Relaxed structures: SrPdSi3

In SrPdSi3, every Pd atom was replaced by Ag or Pt. Each began in the structure of SrPdSi3, and the atoms and the lattice relaxed within its symmetry.

SrPdSi3 (I4mm), relaxed in PBEsol (our DFT code):
{"group": "I4mm", "cell": {"a": 4.286, "c": 9.901}, "sites": [["Pd", "2a", 0, 0, 0.6419], ["Si", "2a", 0, 0, 0.3948], ["Si", "4b", 0, 0.5, 0.257], ["Sr", "2a", 0, 0, 0.0005]]}

SrPdSi3 (I4mm), relaxed in mBEEF (VASP):
{"group": "I4mm", "cell": {"a": 4.287, "c": 10.02}, "sites": [["Pd", "2a", 0, 0, 0.6432], ["Si", "2a", 0, 0, 0.3905], ["Si", "4b", 0, 0.5, 0.2578], ["Sr", "2a", 0, 0, 0.0019]]}

SrPdSi3 (I4mm), relaxed in AM05 (SIESTA):
{"group": "I4mm", "cell": {"a": 4.281, "c": 9.947}, "sites": [["Pd", "2a", 0, 0, 0.6409], ["Si", "2a", 0, 0, 0.3938], ["Si", "4b", 0, 0.5, 0.2577], ["Sr", "2a", 0, 0, 0.0011]]}

SrAgSi3 (I4mm), relaxed in PBEsol (our DFT code):
{"group": "I4mm", "cell": {"a": 4.358, "c": 10.118}, "sites": [["Ag", "2a", 0, 0, 0.6336], ["Si", "2a", 0, 0, 0.3851], ["Si", "4b", 0, 0.5, 0.2634], ["Sr", "2a", 0, 0, 0.0057]]}

SrAgSi3 (I4mm), relaxed in mBEEF (VASP):
{"group": "I4mm", "cell": {"a": 4.368, "c": 10.235}, "sites": [["Ag", "2a", 0, 0, 0.6344], ["Si", "2a", 0, 0, 0.3819], ["Si", "4b", 0, 0.5, 0.2636], ["Sr", "2a", 0, 0, 0.0076]]}

SrAgSi3 (I4mm), relaxed in HSE06 (our DFT code):
{"group": "I4mm", "cell": {"a": 4.367, "c": 10.356}, "sites": [["Ag", "2a", 0, 0, 0.6316], ["Si", "2a", 0, 0, 0.3843], ["Si", "4b", 0, 0.5, 0.2645], ["Sr", "2a", 0, 0, 0.0063]]}

SrAgSi3 (I4mm), relaxed in AM05 (SIESTA):
{"group": "I4mm", "cell": {"a": 4.358, "c": 10.192}, "sites": [["Ag", "2a", 0, 0, 0.6318], ["Si", "2a", 0, 0, 0.3846], ["Si", "4b", 0, 0.5, 0.2643], ["Sr", "2a", 0, 0, 0.0063]]}

SrPtSi3 (I4mm), relaxed in PBEsol (our DFT code):
{"group": "I4mm", "cell": {"a": 4.299, "c": 9.825}, "sites": [["Pt", "2a", 0, 0, 0.6431], ["Si", "2a", 0, 0, 0.3966], ["Si", "4b", 0, 0.5, 0.2564], ["Sr", "2a", 0, 0, 0.9986]]}

SrPtSi3 (I4mm), relaxed in mBEEF (VASP):
{"group": "I4mm", "cell": {"a": 4.299, "c": 9.85}, "sites": [["Pt", "2a", 0, 0, 0.6439], ["Si", "2a", 0, 0, 0.394], ["Si", "4b", 0, 0.5, 0.2567], ["Sr", "2a", 0, 0, 0.9999]]}

SrPtSi3 (I4mm), relaxed in AM05 (SIESTA):
{"group": "I4mm", "cell": {"a": 4.301, "c": 9.845}, "sites": [["Pt", "2a", 0, 0, 0.6424], ["Si", "2a", 0, 0, 0.3952], ["Si", "4b", 0, 0.5, 0.2571], ["Sr", "2a", 0, 0, 0.9994]]}
